Relaxed surfaces of NbBO4 (I41/amd)

Miller indices refer to the conventional cell with roughly a = 6.2 Å, c = 5.5 Å. A slab's termination, or an adsorbate's site, needn't be the most stable one. Unless it was free, the lattice is the bulk crystal's, which may come from another functional.

A (100) slab with OH added as an adsorbate (6 B, 1 H, 6 Nb and 25 O atoms, net moment 1 μB), relaxed in r2SCAN with the first 22 atoms held:
38
Lattice="5.4742 0 0 0 6.2382 0 0 0 23.2402" pbc="T T F"
O 0.405 1.56 6.175
O 5.069 4.679 6.175
O 3.792 0.476 7.103
B 4.805 1.56 7.137
O 3.792 2.644 7.103
O 1.682 3.595 7.103
B 0.669 4.679 7.137
O 1.682 5.763 7.103
Nb 1.973 1.56 7.285
Nb 3.501 4.679 7.285
O 0.208 1.56 8.387
O 5.266 4.679 8.387
O 2.437 1.56 9.253
O 3.037 4.679 9.253
O 4.357 0.443 10.37
Nb 0.655 1.56 10.37
B 3.41 1.56 10.37
O 4.357 2.676 10.37
O 1.117 3.562 10.37
B 2.064 4.679 10.37
Nb 4.819 4.679 10.37
O 1.117 5.795 10.37
O 2.458 1.559 11.485
O 3.042 4.679 11.475
O 0.24 1.559 12.356
O 5.221 4.679 12.387
Nb 2.053 1.56 13.431
O 1.699 3.566 13.397
B 0.77 4.679 13.399
O 1.7 5.792 13.398
B 4.883 1.56 13.601
Nb 3.47 4.678 13.572
O 3.885 0.462 13.673
O 3.885 2.656 13.672
O 0.509 1.56 14.563
O 5.443 4.679 14.645
O 3.033 4.677 15.429
H 2.11 4.676 15.713

A (100) slab with OH added as an adsorbate (6 B, 1 H, 6 Nb and 25 O atoms, net moment 1 μB), relaxed in r2SCAN with the first 22 atoms held:
38
Lattice="5.4742 0 0 0 6.2382 0 0 0 23.2402" pbc="T T F"
O 0.405 1.56 6.175
O 5.069 4.679 6.175
O 3.792 0.476 7.103
B 4.805 1.56 7.137
O 3.792 2.644 7.103
O 1.682 3.595 7.103
B 0.669 4.679 7.137
O 1.682 5.763 7.103
Nb 1.973 1.56 7.285
Nb 3.501 4.679 7.285
O 0.208 1.56 8.387
O 5.266 4.679 8.387
O 2.437 1.56 9.253
O 3.037 4.679 9.253
O 4.357 0.443 10.37
Nb 0.655 1.56 10.37
B 3.41 1.56 10.37
O 4.357 2.676 10.37
O 1.117 3.562 10.37
B 2.064 4.679 10.37
Nb 4.819 4.679 10.37
O 1.117 5.795 10.37
O 2.459 1.559 11.489
O 3.045 4.679 11.467
O 0.242 1.558 12.359
O 5.22 4.677 12.4
Nb 2.054 1.559 13.437
O 1.709 3.566 13.407
B 0.782 4.677 13.418
O 1.708 5.789 13.408
B 4.889 1.558 13.605
Nb 3.49 4.678 13.58
O 3.891 0.462 13.683
O 3.891 2.653 13.681
O 0.511 1.56 14.569
O 5.431 4.679 14.645
O 3.019 4.677 15.436
H 3.75 4.683 16.062

A (100) slab (6 B, 6 Nb and 24 O atoms), relaxed in r2SCAN with the first 22 atoms held:
36
Lattice="5.4742 0 0 0 6.2382 0 0 0 23.2402" pbc="T T F"
O 0.405 1.56 6.175
O 5.069 4.679 6.175
O 3.792 0.476 7.103
B 4.805 1.56 7.137
O 3.792 2.644 7.103
O 1.682 3.595 7.103
B 0.669 4.679 7.137
O 1.682 5.763 7.103
Nb 1.973 1.56 7.285
Nb 3.501 4.679 7.285
O 0.208 1.56 8.387
O 5.266 4.679 8.387
O 2.437 1.56 9.253
O 3.037 4.679 9.253
O 4.357 0.443 10.37
Nb 0.655 1.56 10.37
B 3.41 1.56 10.37
O 4.357 2.676 10.37
O 1.117 3.562 10.37
B 2.064 4.679 10.37
Nb 4.819 4.679 10.37
O 1.117 5.795 10.37
O 2.437 1.56 11.487
O 3.037 4.679 11.487
O 0.208 1.559 12.353
O 5.265 4.678 12.352
Nb 1.973 1.559 13.456
Nb 3.501 4.678 13.456
O 3.791 0.475 13.639
B 4.805 1.559 13.603
O 3.791 2.643 13.639
O 1.682 3.595 13.637
B 0.669 4.678 13.602
O 1.681 5.762 13.637
O 0.405 1.559 14.565
O 5.069 4.678 14.565

A (100) slab (6 B, 6 Nb and 24 O atoms), relaxed in HSE06+D4 with the first 22 atoms held:
36
Lattice="5.4742 0 0 0 6.2382 0 0 0 23.2402" pbc="T T F"
O 0.405 1.56 6.175
O 5.069 4.679 6.175
O 3.792 0.476 7.103
B 4.805 1.56 7.137
O 3.792 2.644 7.103
O 1.682 3.595 7.103
B 0.669 4.679 7.137
O 1.682 5.763 7.103
Nb 1.973 1.56 7.285
Nb 3.501 4.679 7.285
O 0.208 1.56 8.387
O 5.266 4.679 8.387
O 2.437 1.56 9.253
O 3.037 4.679 9.253
O 4.357 0.443 10.37
Nb 0.655 1.56 10.37
B 3.41 1.56 10.37
O 4.357 2.676 10.37
O 1.117 3.562 10.37
B 2.064 4.679 10.37
Nb 4.819 4.679 10.37
O 1.117 5.795 10.37
O 2.427 1.56 11.475
O 3.047 4.679 11.475
O 0.214 1.56 12.328
O 5.26 4.679 12.328
Nb 1.972 1.56 13.425
Nb 3.502 4.679 13.425
O 3.784 0.478 13.601
B 4.8 1.56 13.565
O 3.784 2.641 13.601
O 1.69 3.597 13.601
B 0.674 4.679 13.565
O 1.69 5.76 13.601
O 0.41 1.56 14.519
O 5.064 4.679 14.519

A (100) slab with OH added as an adsorbate (6 B, 1 H, 6 Nb and 25 O atoms, net moment 1 μB), relaxed in HSE06+D4 with the first 22 atoms held:
38
Lattice="5.4742 0 0 0 6.2382 0 0 0 23.2402" pbc="T T F"
O 0.405 1.56 6.175
O 5.069 4.679 6.175
O 3.792 0.476 7.103
B 4.805 1.56 7.137
O 3.792 2.644 7.103
O 1.682 3.595 7.103
B 0.669 4.679 7.137
O 1.682 5.763 7.103
Nb 1.973 1.56 7.285
Nb 3.501 4.679 7.285
O 0.208 1.56 8.387
O 5.266 4.679 8.387
O 2.437 1.56 9.253
O 3.037 4.679 9.253
O 4.357 0.443 10.37
Nb 0.655 1.56 10.37
B 3.41 1.56 10.37
O 4.357 2.676 10.37
O 1.117 3.562 10.37
B 2.064 4.679 10.37
Nb 4.819 4.679 10.37
O 1.117 5.795 10.37
O 2.448 1.56 11.475
O 3.055 4.679 11.454
O 0.247 1.56 12.334
O 5.216 4.679 12.384
Nb 2.051 1.56 13.404
O 1.716 3.569 13.373
B 0.796 4.679 13.38
O 1.716 5.788 13.372
Nb 3.483 4.679 13.538
O 3.88 0.465 13.642
B 4.879 1.56 13.567
O 3.88 2.654 13.642
O 0.513 1.559 14.521
O 5.44 4.679 14.62
O 3.027 4.68 15.381
H 3.75 4.684 16.014
